Relaxed structures from a DFT study of these cases:
- N on O's site with added H near the interface of amorphous Al2O3 on bixbyite In2O3(001)
- N on O's site near the interface of amorphous Al2O3 on bixbyite In2O3(001)

They can include metastable forms and reference structures, such as a clean host or a free molecule. Learned potentials proposed many of the starting structures, and made any amorphous part.

A periodic cell (Al44HIn48NO137), relaxed in r2SCAN:
231
Lattice="10.1571 0 0 0 10.1571 0 0 0 26.5713" pbc="T T T"
O 6.563 4.021 0.122
O 1.961 4.525 0.195
O 3.878 9.422 0.327
In 2.656 7.728 0.923
In 0.099 4.943 1.03
In 7.884 2.674 1.141
In 7.597 7.72 1.14
In 0.211 9.801 1.071
In 2.715 2.8 1.184
In 5.311 5.399 1.189
In 5.273 0.538 1.253
O 9.312 1.216 2.096
O 1.19 6.417 2.119
O 6.309 9.073 2.129
O 4.205 4.007 2.216
O 3.995 6.764 2.297
O 1.72 9.134 2.404
O 3.652 1.324 2.525
O 8.761 4.128 2.476
O 6.765 6.301 2.501
O 9.069 8.632 2.46
O 6.501 1.713 2.625
O 1.377 3.618 2.64
In 7.826 0.1 3.322
In 2.654 5.227 3.291
In 0.481 7.738 3.639
In 5.509 7.729 3.648
In 4.913 2.662 3.749
In 9.987 2.667 3.667
In 2.66 0.141 3.972
In 7.788 5.212 4.04
O 4.002 8.708 4.73
O 1.351 1.693 4.814
O 6.442 3.666 4.814
O 9.101 6.8 4.796
O 6.791 9.17 4.849
O 8.747 1.254 4.862
O 3.656 4.131 4.89
O 1.731 6.34 4.859
O 9.209 4.019 5.249
O 6.319 6.428 5.227
O 1.242 9.098 5.198
O 4.099 1.322 5.262
In 0.155 0.485 6.215
In 2.688 2.7 6.207
In 7.779 2.682 6.215
In 5.219 4.89 6.225
In 0.158 5.574 6.209
In 2.671 7.766 6.194
In 7.755 7.769 6.209
In 5.238 9.958 6.191
O 6.344 1.352 7.173
O 1.272 4.042 7.194
O 4.099 6.433 7.184
O 9.183 9.114 7.2
O 6.805 4.118 7.545
O 8.736 6.356 7.548
O 3.647 9.204 7.502
O 1.721 1.28 7.552
O 9.118 1.722 7.637
O 1.338 6.8 7.623
O 6.423 8.748 7.632
O 4.026 3.664 7.659
In 7.77 0.16 8.414
In 2.685 5.247 8.431
In 0.508 2.702 8.742
In 4.845 7.797 8.728
In 5.577 2.704 8.756
In 9.966 7.776 8.761
In 2.683 0.166 9.067
In 7.772 5.24 9.077
O 6.397 6.816 9.803
O 1.353 8.766 9.799
O 6.795 1.28 9.93
O 4.013 1.746 9.901
O 9.123 3.663 9.859
O 1.716 4.132 9.976
O 3.626 6.401 9.968
O 8.758 9.239 10.017
O 1.254 1.383 10.321
O 6.373 4.068 10.296
O 9.175 6.442 10.327
O 4.113 9.167 10.272
In 7.658 7.811 11.207
In 5.175 0.554 11.3
In 2.677 2.679 11.323
In 7.802 2.704 11.253
In 0.136 4.869 11.293
In 5.247 5.614 11.271
In 2.687 7.865 11.31
In 0.195 10 11.33
O 4.141 4.039 12.159
O 6.249 9.164 12.233
O 1.255 6.342 12.319
O 9.147 1.308 12.382
O 6.407 1.87 12.597
O 6.822 6.382 12.599
O 8.765 4.088 12.652
O 4.048 6.862 12.693
N 1.627 9.159 12.668
O 3.658 1.355 12.834
O 1.368 3.597 12.765
O 8.907 8.627 12.801
In 2.745 5.24 13.356
In 7.568 0.227 13.456
H 8.586 8.043 13.54
In 4.934 2.788 13.84
In 9.993 2.714 13.936
In 0.668 7.68 13.894
In 5.492 7.769 13.934
In 7.906 5.326 14.144
In 2.547 0.09 14.211
O 3.902 4.364 14.83
O 8.961 7.068 14.814
O 6.994 8.96 14.867
O 4.164 9.114 15.008
O 5.857 1.264 15.143
O 1.094 1.446 15.131
O 6.731 3.605 15.079
O 8.701 1.167 15.207
O 2.091 6.359 15.231
O 6.178 6.197 15.267
O 9.378 4.213 15.357
O 1.165 8.939 15.571
Al 7.279 2.048 15.795
Al 8.009 8.101 15.955
Al 0.021 0.197 16.129
Al 4.774 0.234 16.06
Al 6.026 4.767 16.242
O 3.403 1.303 16.319
Al 3.097 5.009 16.294
O 1.651 3.946 16.447
Al 1.712 7.401 16.705
Al 1.926 2.148 16.767
Al 0.087 4.815 16.761
O 9.123 9.099 16.935
O 4.646 4.141 17.16
O 0.157 6.55 17.234
O 7.478 4.902 17.378
O 7.055 7.647 17.358
O 5.652 10.002 17.512
O 0.63 1.124 17.569
O 7.327 2.12 17.555
O 3.03 6.282 17.587
O 1.417 8.566 18.081
Al 8.023 3.521 18.43
O 9.794 3.989 18.374
Al 7.464 6.325 18.401
Al 9.822 8.151 18.366
O 2.421 2.839 18.529
Al 5.866 8.449 18.472
Al 4.146 3.244 18.59
Al 6.525 0.885 18.709
O 4.182 8.238 18.945
O 5.94 6.514 19.232
Al 0.726 0.717 19.302
Al 3.801 6.43 19.306
O 5.001 1.843 19.382
O 8.772 6.977 19.439
Al 2.582 8.767 19.359
Al 1.09 3.597 19.479
O 6.815 9.442 19.575
O 9.709 9.539 19.643
O 6.908 3.948 19.707
O 4.198 4.599 19.711
O 2.424 0.299 19.803
O 7.695 1.475 20.026
O 0.265 2.19 20.216
O 2.223 7.244 20.154
O 1.811 4.722 20.632
Al 5.902 5.304 20.615
Al 8.201 9.884 20.674
Al 3.939 1.022 20.78
Al 6.495 2.586 20.916
O 4.399 6.361 21.209
Al 8.509 6.838 21.253
O 3.097 2.439 21.539
Al 3.624 4.226 21.493
Al 1.572 6.298 21.485
O 5.558 1.221 21.734
Al 9.314 2.299 21.655
O 7.263 5.729 21.692
O 5.439 3.939 21.782
O 7.848 8.417 21.801
O 3.735 9.489 21.768
O 9.136 0.562 22.048
O 10.006 6.177 21.96
O 7.785 3.002 22.084
Al 4.006 7.731 22.23
O 0.215 3.404 22.591
O 2.364 7.315 22.769
O 1.469 0.942 22.939
Al 1.899 2.815 22.924
Al 6.908 4.234 23.088
O 2.787 4.495 23.058
Al 2.921 10.148 23.189
Al 10.145 0.057 23.408
Al 9.943 4.989 23.38
Al 6.924 8.312 23.364
Al 5.716 1.186 23.483
O 5.208 7.77 23.537
O 0.103 8.546 23.93
O 6.888 10.031 23.998
O 4.091 0.914 24.114
O 8.414 4.692 24.133
O 6.102 5.402 24.148
O 6.159 2.734 24.158
O 7.946 7.375 24.422
O 0.876 5.847 24.504
Al 1.745 7.649 24.496
O 2.505 9.3 24.621
O 1.711 3.01 24.694
O 9.484 1.024 24.794
Al 4.848 6.372 24.912
Al 2.42 4.792 25.036
Al 7.483 5.79 25.256
Al 7.915 0.343 25.395
O 3.142 6.778 25.358
Al 9.444 7.766 25.389
O 4.212 4.601 25.544
Al 0.467 2.188 25.613
Al 5.33 3.228 25.631
Al 3.221 0.427 25.744
O 6.053 6.747 26.282
O 0.882 8.041 26.296
O 8.606 9.133 26.312
O 4.236 1.963 26.43
O 6.926 1.18 26.517
O 8.801 6.327 26.519
O 1.587 1.093 26.557
O 9.589 3.189 26.561

A periodic cell (Al44HIn48NO137), relaxed in r2SCAN:
231
Lattice="10.1571 0 0 0 10.1571 0 0 0 26.5713" pbc="T T T"
O 6.569 4.017 0.123
O 1.965 4.527 0.196
O 3.879 9.417 0.328
In 2.658 7.722 0.919
In 0.101 4.941 1.027
In 7.888 2.669 1.138
In 7.598 7.713 1.137
In 0.213 9.794 1.067
In 2.717 2.799 1.18
In 5.308 5.394 1.183
In 5.275 0.535 1.25
O 9.315 1.211 2.093
O 1.19 6.412 2.122
O 6.311 9.069 2.124
O 4.206 4.005 2.219
O 3.996 6.761 2.296
O 1.722 9.129 2.402
O 3.654 1.322 2.525
O 8.764 4.124 2.476
O 6.765 6.295 2.499
O 9.07 8.625 2.461
O 6.502 1.711 2.623
O 1.381 3.614 2.64
In 7.827 0.097 3.316
In 2.655 5.224 3.291
In 0.485 7.734 3.639
In 5.51 7.725 3.642
In 4.915 2.66 3.747
In 9.988 2.666 3.663
In 2.663 0.139 3.967
In 7.789 5.207 4.037
O 4.006 8.704 4.73
O 1.354 1.695 4.813
O 6.442 3.663 4.817
O 9.106 6.79 4.796
O 6.79 9.169 4.84
O 8.745 1.258 4.853
O 3.659 4.131 4.894
O 1.736 6.337 4.865
O 6.32 6.424 5.225
O 1.252 9.096 5.192
O 4.099 1.322 5.263
O 9.212 4.018 5.253
In 0.155 0.482 6.196
In 2.691 2.703 6.207
In 7.779 2.683 6.214
In 5.221 4.888 6.227
In 0.161 5.572 6.213
In 2.677 7.767 6.196
In 7.759 7.766 6.196
In 5.237 9.955 6.184
O 6.342 1.351 7.173
O 1.277 4.043 7.205
O 4.105 6.431 7.197
O 9.187 9.11 7.158
O 1.725 1.273 7.548
O 3.651 9.201 7.508
O 9.121 1.713 7.622
O 6.804 4.121 7.55
O 8.741 6.359 7.562
O 1.343 6.803 7.625
O 6.425 8.742 7.61
O 4.023 3.668 7.669
In 7.765 0.155 8.398
In 2.687 5.259 8.445
In 0.511 2.681 8.727
In 4.876 7.792 8.723
In 9.97 7.798 8.743
In 5.578 2.704 8.758
In 2.689 0.176 9.069
In 7.767 5.254 9.083
O 9.089 3.628 9.824
O 6.43 6.827 9.831
O 1.369 8.761 9.825
O 6.796 1.28 9.932
O 4.018 1.756 9.917
O 8.746 9.214 9.938
O 1.715 4.12 9.981
O 3.631 6.429 9.989
O 4.167 9.199 10.244
O 1.256 1.391 10.334
O 6.369 4.071 10.304
O 9.249 6.437 10.361
In 5.2 0.567 11.321
In 2.691 2.686 11.344
In 7.775 2.694 11.273
In 0.091 4.713 11.267
In 5.251 5.618 11.28
In 7.704 7.818 11.274
In 2.798 7.979 11.33
In 0.169 10 11.346
H 0.459 6.939 11.574
O 4.132 4.06 12.178
O 0.996 6.449 12.238
O 6.231 9.14 12.248
O 9.191 1.396 12.382
O 6.428 1.825 12.633
O 6.794 6.379 12.612
O 8.736 4.099 12.658
O 3.999 6.853 12.715
O 9.018 8.773 12.65
N 1.668 9.165 12.681
O 3.648 1.367 12.841
O 1.376 3.714 12.787
In 7.665 0.148 13.429
In 2.755 5.275 13.416
In 4.947 2.777 13.855
In 0.396 7.88 13.874
In 9.987 2.735 13.96
In 5.501 7.773 13.954
In 2.553 0.083 14.25
In 7.904 5.354 14.164
O 3.911 4.332 14.851
O 8.946 7.025 14.914
O 6.973 8.992 14.89
O 4.16 9.086 15.035
O 1.081 1.461 15.133
O 6.747 3.603 15.075
O 8.694 1.151 15.21
O 5.812 1.289 15.186
O 2.104 6.319 15.217
O 6.139 6.185 15.27
O 9.383 4.212 15.364
O 1.135 8.957 15.562
Al 7.267 2.03 15.791
Al 7.992 8.115 15.957
Al 4.769 0.215 16.08
Al 10.155 0.213 16.147
Al 6.02 4.75 16.241
O 3.363 1.245 16.325
Al 3.106 4.993 16.31
O 1.655 3.937 16.461
Al 1.719 7.394 16.667
Al 1.919 2.142 16.777
Al 0.095 4.82 16.764
O 9.115 9.099 16.948
O 4.651 4.119 17.172
O 0.19 6.545 17.253
O 7.475 4.898 17.375
O 7.037 7.644 17.355
O 5.649 9.999 17.53
O 0.617 1.133 17.58
O 7.338 2.111 17.554
O 3.046 6.282 17.579
O 1.435 8.572 18.048
Al 8.025 3.519 18.424
O 9.797 3.99 18.378
Al 7.462 6.325 18.392
Al 9.843 8.138 18.357
O 2.425 2.829 18.538
Al 5.87 8.445 18.482
Al 4.151 3.235 18.605
Al 6.538 0.88 18.712
O 4.189 8.233 18.958
O 5.945 6.508 19.237
Al 0.731 0.714 19.309
Al 3.803 6.427 19.304
Al 2.584 8.764 19.339
O 5.009 1.837 19.391
O 8.773 6.971 19.43
Al 1.092 3.594 19.483
O 6.829 9.435 19.578
O 9.727 9.524 19.648
O 6.91 3.937 19.706
O 4.2 4.595 19.716
O 2.429 0.292 19.803
O 7.705 1.466 20.032
O 2.214 7.244 20.137
O 0.271 2.187 20.222
O 1.814 4.718 20.639
Al 5.904 5.295 20.612
Al 8.214 9.874 20.673
Al 3.943 1.016 20.784
Al 6.5 2.578 20.917
O 4.394 6.354 21.21
Al 8.508 6.831 21.243
O 3.101 2.435 21.542
Al 3.627 4.225 21.499
Al 1.567 6.304 21.471
O 5.562 1.215 21.738
Al 9.317 2.294 21.656
O 7.263 5.723 21.692
O 5.443 3.934 21.783
O 7.855 8.409 21.801
O 3.74 9.485 21.773
O 9.144 0.556 22.049
O 10.005 6.173 21.955
O 7.788 2.997 22.085
Al 4.008 7.727 22.229
O 0.22 3.399 22.595
O 2.363 7.31 22.762
O 1.474 0.938 22.945
Al 1.904 2.81 22.929
Al 6.911 4.231 23.085
O 2.8 4.483 23.072
Al 2.926 10.144 23.191
Al 10.15 0.051 23.409
Al 9.945 4.985 23.376
Al 6.929 8.305 23.361
Al 5.72 1.179 23.485
O 5.212 7.762 23.535
O 0.107 8.54 23.931
O 6.891 10.023 23.999
O 4.095 0.908 24.119
O 8.417 4.688 24.132
O 6.163 2.728 24.16
O 6.104 5.394 24.15
O 7.948 7.369 24.423
O 0.877 5.843 24.502
Al 1.747 7.641 24.49
O 2.509 9.292 24.621
O 1.714 3.004 24.7
O 9.487 1.016 24.797
Al 4.853 6.37 24.909
Al 2.425 4.787 25.034
Al 7.486 5.783 25.255
Al 7.918 0.335 25.394
O 3.145 6.771 25.352
Al 9.447 7.758 25.387
Al 0.469 2.182 25.613
Al 5.335 3.224 25.631
O 4.218 4.599 25.557
Al 3.223 0.421 25.744
O 6.056 6.744 26.282
O 0.884 8.034 26.297
O 8.61 9.126 26.312
O 4.24 1.959 26.432
O 6.93 1.172 26.518
O 8.804 6.32 26.52
O 1.59 1.087 26.558
O 9.593 3.184 26.562

A periodic cell (Al44HIn48NO137, charge +2, net moment 2 μB), relaxed in r2SCAN:
231
Lattice="10.1571 0 0 0 10.1571 0 0 0 26.5713" pbc="T T T"
O 6.707 4.123 0.058
O 2.128 4.533 0.165
O 3.907 9.343 0.317
In 0.193 4.945 1.006
In 2.639 7.725 0.98
In 0.22 9.796 1.072
In 7.962 2.714 1.169
In 2.76 2.765 1.184
In 5.313 5.403 1.177
In 7.634 7.715 1.182
In 5.265 0.497 1.296
O 9.329 1.229 2.07
O 1.22 6.414 2.113
O 6.34 9.076 2.131
O 4.266 3.973 2.19
O 4.009 6.748 2.307
O 1.73 9.139 2.407
O 3.673 1.305 2.54
O 8.824 4.158 2.472
O 6.77 6.29 2.494
O 9.099 8.644 2.466
O 6.532 1.721 2.583
O 1.412 3.626 2.591
In 7.853 0.116 3.334
In 2.692 5.217 3.302
In 10.027 2.691 3.672
In 0.505 7.743 3.656
In 5.528 7.725 3.66
In 4.952 2.658 3.757
In 2.676 0.145 3.993
In 7.815 5.22 4.038
O 4.023 8.713 4.729
O 8.778 1.28 4.845
O 1.38 1.716 4.806
O 6.474 3.672 4.804
O 9.121 6.807 4.785
O 6.806 9.181 4.836
O 3.689 4.132 4.878
O 1.758 6.348 4.851
O 9.24 4.033 5.242
O 6.345 6.433 5.22
O 1.269 9.112 5.199
O 4.121 1.331 5.262
In 0.179 0.508 6.211
In 2.714 2.711 6.214
In 7.805 2.703 6.214
In 5.247 4.902 6.226
In 0.179 5.588 6.207
In 2.699 7.779 6.199
In 7.775 7.781 6.197
In 5.255 9.966 6.19
O 6.359 1.371 7.159
O 1.297 4.06 7.19
O 4.13 6.449 7.189
O 9.199 9.134 7.151
O 6.826 4.134 7.541
O 8.759 6.372 7.54
O 3.668 9.22 7.516
O 1.738 1.3 7.552
O 9.137 1.744 7.627
O 1.363 6.821 7.612
O 6.438 8.758 7.61
O 4.046 3.68 7.656
In 7.773 0.182 8.377
In 2.708 5.269 8.415
In 0.513 2.739 8.737
In 5.594 2.716 8.749
In 4.884 7.819 8.732
In 9.986 7.809 8.72
In 2.701 0.194 9.072
In 7.795 5.26 9.07
O 6.439 6.839 9.819
O 1.362 8.786 9.81
O 6.812 1.297 9.926
O 4.033 1.771 9.92
O 9.138 3.698 9.866
O 8.749 9.244 9.917
O 1.728 4.194 9.977
O 3.642 6.422 9.969
O 1.269 1.427 10.309
O 6.38 4.08 10.288
O 9.235 6.47 10.312
O 4.124 9.186 10.29
In 5.26 5.626 11.238
In 7.766 7.812 11.227
In 0.132 10.05 11.248
In 5.215 0.56 11.293
In 2.687 2.74 11.307
In 7.797 2.734 11.252
In 0.161 4.934 11.296
In 2.701 7.869 11.287
O 4.143 4.093 12.174
O 6.306 9.143 12.203
O 9.181 1.409 12.364
O 1.224 6.495 12.452
O 6.434 1.826 12.627
O 8.751 4.167 12.628
O 6.844 6.37 12.576
O 9.106 8.781 12.63
N 1.771 9.385 12.552
O 1.371 3.712 12.742
O 4.051 6.9 12.699
O 3.626 1.383 12.834
In 7.698 0.145 13.392
In 2.749 5.321 13.408
In 4.935 2.803 13.798
In 5.626 7.709 13.818
In 9.953 2.817 13.873
In 0.332 7.783 13.865
In 2.395 0.333 14.249
In 7.869 5.321 14.16
O 3.795 4.262 14.837
O 8.877 7.003 14.932
O 6.918 8.986 14.867
O 6.683 3.561 15.067
O 4.075 8.996 15.054
O 8.588 1.127 15.195
O 5.676 1.251 15.188
O 0.962 1.646 15.161
O 0.93 9.2 15.244
O 6.087 6.137 15.253
H 3.473 8.275 15.321
O 9.308 4.191 15.359
O 2.317 6.472 15.394
Al 7.157 1.979 15.771
Al 7.938 8.114 15.954
Al 4.671 0.209 16.13
Al 10.022 0.277 16.086
O 3.201 1.147 16.268
Al 6.024 4.718 16.256
Al 3.116 4.926 16.337
O 1.59 3.977 16.478
Al 1.818 2.169 16.776
Al 10.132 4.729 16.794
O 9.078 9.088 16.931
Al 1.715 7.069 16.957
O 4.637 4.074 17.164
O 0.095 6.445 17.293
O 7.46 4.853 17.394
O 7.003 7.611 17.356
O 7.24 2.075 17.537
O 5.556 9.943 17.548
O 0.543 1.121 17.568
O 2.969 6.06 17.78
O 1.415 8.498 17.968
Al 9.778 8.164 18.346
O 9.737 3.913 18.404
Al 7.457 6.294 18.398
O 2.389 2.822 18.524
Al 7.965 3.439 18.456
Al 5.833 8.38 18.515
Al 4.12 3.228 18.624
Al 6.469 0.848 18.709
O 4.13 8.157 18.937
Al 0.694 0.735 19.303
O 5.957 6.503 19.276
Al 2.536 8.744 19.311
O 4.95 1.803 19.373
Al 3.737 6.377 19.409
O 8.748 6.97 19.444
Al 1.065 3.591 19.498
O 6.795 9.419 19.576
O 9.712 9.526 19.627
O 6.867 3.931 19.725
O 2.391 0.272 19.758
O 4.197 4.557 19.763
O 7.672 1.472 19.99
O 2.139 7.259 20.159
O 0.264 2.184 20.259
Al 5.883 5.281 20.633
O 1.794 4.718 20.654
Al 8.195 9.876 20.657
Al 3.906 0.993 20.771
Al 6.491 2.567 20.927
O 4.359 6.355 21.221
Al 8.465 6.812 21.254
O 3.07 2.404 21.546
Al 3.612 4.181 21.525
Al 1.502 6.297 21.488
O 5.545 1.195 21.715
Al 9.311 2.299 21.693
O 5.423 3.918 21.817
O 7.195 5.739 21.761
O 7.86 8.412 21.795
O 3.695 9.483 21.758
O 9.112 0.555 22.046
O 9.947 6.14 21.979
O 7.778 3.011 22.078
Al 3.957 7.736 22.215
O 0.2 3.388 22.653
O 2.324 7.291 22.764
Al 1.888 2.781 22.949
O 1.445 0.912 22.967
Al 6.839 4.209 23.107
O 2.811 4.445 23.09
Al 2.898 10.124 23.198
Al 10.111 0.036 23.413
Al 9.876 4.969 23.416
Al 6.972 8.329 23.355
Al 5.701 1.154 23.459
O 5.225 7.828 23.492
O 0.057 8.526 23.946
O 6.896 10.03 24.006
O 4.089 0.87 24.12
O 6.181 2.693 24.13
O 8.316 4.69 24.149
O 5.916 5.335 24.257
O 0.864 5.794 24.509
O 7.872 7.317 24.455
Al 1.716 7.59 24.505
O 2.528 9.224 24.615
O 1.754 2.968 24.716
O 9.479 1.031 24.8
Al 4.917 6.664 24.879
Al 2.479 4.762 24.961
O 3.189 6.651 25.262
Al 7.897 0.396 25.4
Al 7.425 5.684 25.386
Al 9.388 7.757 25.398
Al 0.502 2.155 25.612
O 4.302 4.362 25.596
Al 3.236 0.361 25.749
Al 5.547 2.992 25.74
O 6.029 6.8 26.309
O 0.882 7.99 26.281
O 8.571 9.167 26.319
O 6.868 1.371 26.417
O 4.27 1.865 26.468
O 8.799 6.322 26.543
O 1.61 1.043 26.551
O 9.67 3.212 26.553

A periodic cell (Al44HIn48NO137), relaxed in r2SCAN:
231
Lattice="10.1571 0 0 0 10.1571 0 0 0 26.5713" pbc="T T T"
O 6.499 4.053 0.107
O 1.961 4.518 0.261
O 3.884 9.482 0.342
In 2.68 7.779 0.95
In 7.878 2.708 1.112
In 0.089 4.971 1.077
In 7.605 7.764 1.142
In 0.213 9.839 1.061
In 5.292 0.584 1.247
In 2.708 2.797 1.235
In 5.349 5.445 1.256
O 9.316 1.253 2.08
O 1.204 6.45 2.128
O 6.313 9.108 2.127
O 4.207 4.041 2.221
O 4.011 6.802 2.331
O 1.725 9.18 2.4
O 3.666 1.35 2.538
O 8.741 4.147 2.472
O 6.796 6.348 2.518
O 9.079 8.671 2.461
O 6.508 1.755 2.616
O 1.371 3.65 2.673
In 7.83 0.134 3.318
In 2.661 5.257 3.31
In 0.487 7.773 3.645
In 9.98 2.685 3.675
In 5.524 7.771 3.666
In 4.923 2.69 3.761
In 2.669 0.166 3.985
In 7.797 5.236 4.056
O 4.007 8.737 4.741
O 1.356 1.717 4.816
O 6.449 3.692 4.82
O 9.111 6.82 4.788
O 6.796 9.201 4.844
O 8.748 1.282 4.856
O 3.664 4.154 4.899
O 1.737 6.37 4.866
O 9.215 4.042 5.248
O 6.323 6.45 5.229
O 1.256 9.122 5.195
O 4.106 1.348 5.268
In 0.164 0.509 6.214
In 2.692 2.72 6.22
In 7.785 2.707 6.223
In 5.227 4.913 6.24
In 0.167 5.595 6.211
In 2.68 7.79 6.207
In 7.762 7.789 6.204
In 5.237 9.978 6.201
O 6.346 1.374 7.171
O 1.276 4.06 7.198
O 4.107 6.454 7.195
O 9.19 9.132 7.152
O 6.809 4.135 7.548
O 8.741 6.371 7.537
O 3.652 9.223 7.517
O 1.729 1.294 7.557
O 9.124 1.742 7.628
O 1.347 6.82 7.619
O 6.421 8.763 7.616
O 4.032 3.682 7.668
In 7.768 0.177 8.393
In 2.688 5.268 8.437
In 4.864 7.815 8.744
In 9.974 7.804 8.739
In 0.511 2.715 8.752
In 5.578 2.711 8.764
In 2.682 0.175 9.088
In 7.791 5.25 9.079
O 6.423 6.825 9.808
O 1.36 8.767 9.812
O 6.797 1.285 9.935
O 4.021 1.753 9.919
O 9.127 3.673 9.861
O 8.751 9.236 9.916
O 1.727 4.148 9.977
O 3.628 6.42 9.976
O 1.255 1.393 10.323
O 6.379 4.064 10.292
O 9.217 6.445 10.304
O 4.123 9.176 10.282
In 5.245 5.605 11.24
In 7.744 7.805 11.216
In 5.197 0.547 11.311
In 2.682 2.693 11.329
In 7.798 2.708 11.265
In 0.158 4.89 11.297
In 2.697 7.884 11.341
In 0.167 9.998 11.319
O 4.146 4.051 12.164
O 6.263 9.123 12.215
O 9.174 1.379 12.371
O 1.232 6.381 12.381
O 6.438 1.81 12.639
O 8.762 4.12 12.627
O 6.856 6.333 12.551
O 9.012 8.77 12.622
O 4.075 6.861 12.697
N 1.669 9.202 12.669
O 3.665 1.347 12.846
O 1.373 3.62 12.761
In 7.675 0.119 13.41
In 2.743 5.279 13.389
In 4.942 2.773 13.832
In 5.655 7.672 13.81
In 0.401 7.832 13.765
In 9.966 2.735 13.891
In 7.92 5.318 14.139
In 2.453 0.188 14.202
O 3.812 4.252 14.831
O 8.93 7.026 14.858
O 6.93 8.95 14.889
O 0.992 1.464 15.126
O 6.707 3.523 15.088
O 4.133 8.928 15.06
O 8.636 1.074 15.215
O 5.73 1.195 15.206
O 6.151 6.116 15.227
O 9.329 4.163 15.332
O 2.333 6.426 15.309
H 3.537 8.198 15.31
O 1.1 8.917 15.544
Al 7.203 1.941 15.783
Al 7.979 8.073 15.954
Al 4.723 0.143 16.142
Al 10.111 0.168 16.13
O 3.258 1.102 16.22
Al 6.045 4.715 16.244
Al 3.071 4.964 16.311
O 1.595 3.908 16.407
Al 1.871 2.11 16.724
Al 0.022 4.75 16.737
Al 1.605 7.302 16.72
O 9.088 9.066 16.966
O 4.639 4.11 17.137
O 0.067 6.479 17.19
O 7.468 4.854 17.394
O 7.032 7.584 17.359
O 0.606 1.085 17.563
O 7.262 2.034 17.553
O 5.529 9.874 17.607
O 2.797 6.095 17.71
O 1.416 8.478 18.096
O 9.75 3.905 18.326
Al 7.98 3.439 18.418
Al 7.58 6.303 18.401
Al 9.814 8.162 18.405
O 2.442 2.784 18.454
Al 4.165 3.21 18.572
Al 5.835 8.268 18.601
Al 6.486 0.798 18.729
O 4.118 7.986 18.996
Al 0.743 0.704 19.296
O 4.986 1.802 19.376
Al 1.089 3.588 19.366
Al 3.329 6.203 19.437
O 6.197 6.577 19.403
Al 2.579 8.705 19.4
O 8.88 6.951 19.461
O 6.8 9.392 19.608
O 9.714 9.548 19.644
O 6.911 3.898 19.719
O 4.272 4.556 19.684
O 2.444 0.267 19.779
O 7.696 1.439 20.032
O 0.304 2.195 20.195
O 1.863 4.871 20.285
O 2.107 7.319 20.358
Al 5.935 5.307 20.606
Al 8.209 9.841 20.682
Al 3.928 1.012 20.781
Al 6.493 2.563 20.925
O 4.294 6.256 21.237
Al 8.558 6.783 21.271
Al 3.697 4.237 21.449
O 3.102 2.476 21.525
Al 9.279 2.275 21.594
O 5.54 1.218 21.735
O 7.304 5.671 21.738
Al 1.653 6.157 21.681
O 5.452 3.936 21.801
O 7.885 8.371 21.811
O 3.732 9.493 21.777
O 9.154 0.544 22.035
O 10.04 6.115 22.022
O 7.766 2.955 22.105
Al 3.983 7.717 22.208
O 0.155 3.394 22.534
O 2.505 4.674 22.722
Al 1.834 2.853 22.832
O 1.486 0.97 22.937
O 2.401 7.347 22.893
Al 6.934 4.238 23.092
Al 2.929 10.153 23.207
Al 0.002 0.076 23.408
Al 9.942 4.956 23.425
Al 6.939 8.294 23.359
Al 5.731 1.187 23.483
O 5.214 7.75 23.501
O 0.105 8.571 23.954
O 6.902 10.025 23.987
O 4.107 0.925 24.12
O 6.165 2.734 24.163
O 8.419 4.664 24.183
O 6.116 5.4 24.167
O 7.947 7.367 24.441
O 1.681 3.135 24.611
O 0.853 5.866 24.571
Al 1.754 7.714 24.563
O 2.487 9.366 24.668
O 9.499 1.06 24.788
Al 4.829 6.371 24.896
Al 2.333 4.865 25.146
O 4.114 4.596 25.31
Al 7.477 5.786 25.281
Al 7.929 0.363 25.38
Al 9.443 7.773 25.397
O 3.138 6.823 25.462
Al 0.478 2.255 25.583
Al 5.278 3.284 25.576
Al 3.235 0.486 25.754
O 6.021 6.746 26.289
O 0.875 8.075 26.322
O 8.61 9.154 26.305
O 4.23 2.021 26.429
O 1.6 1.176 26.536
O 6.946 1.192 26.514
O 8.791 6.344 26.547
O 9.596 3.238 26.551
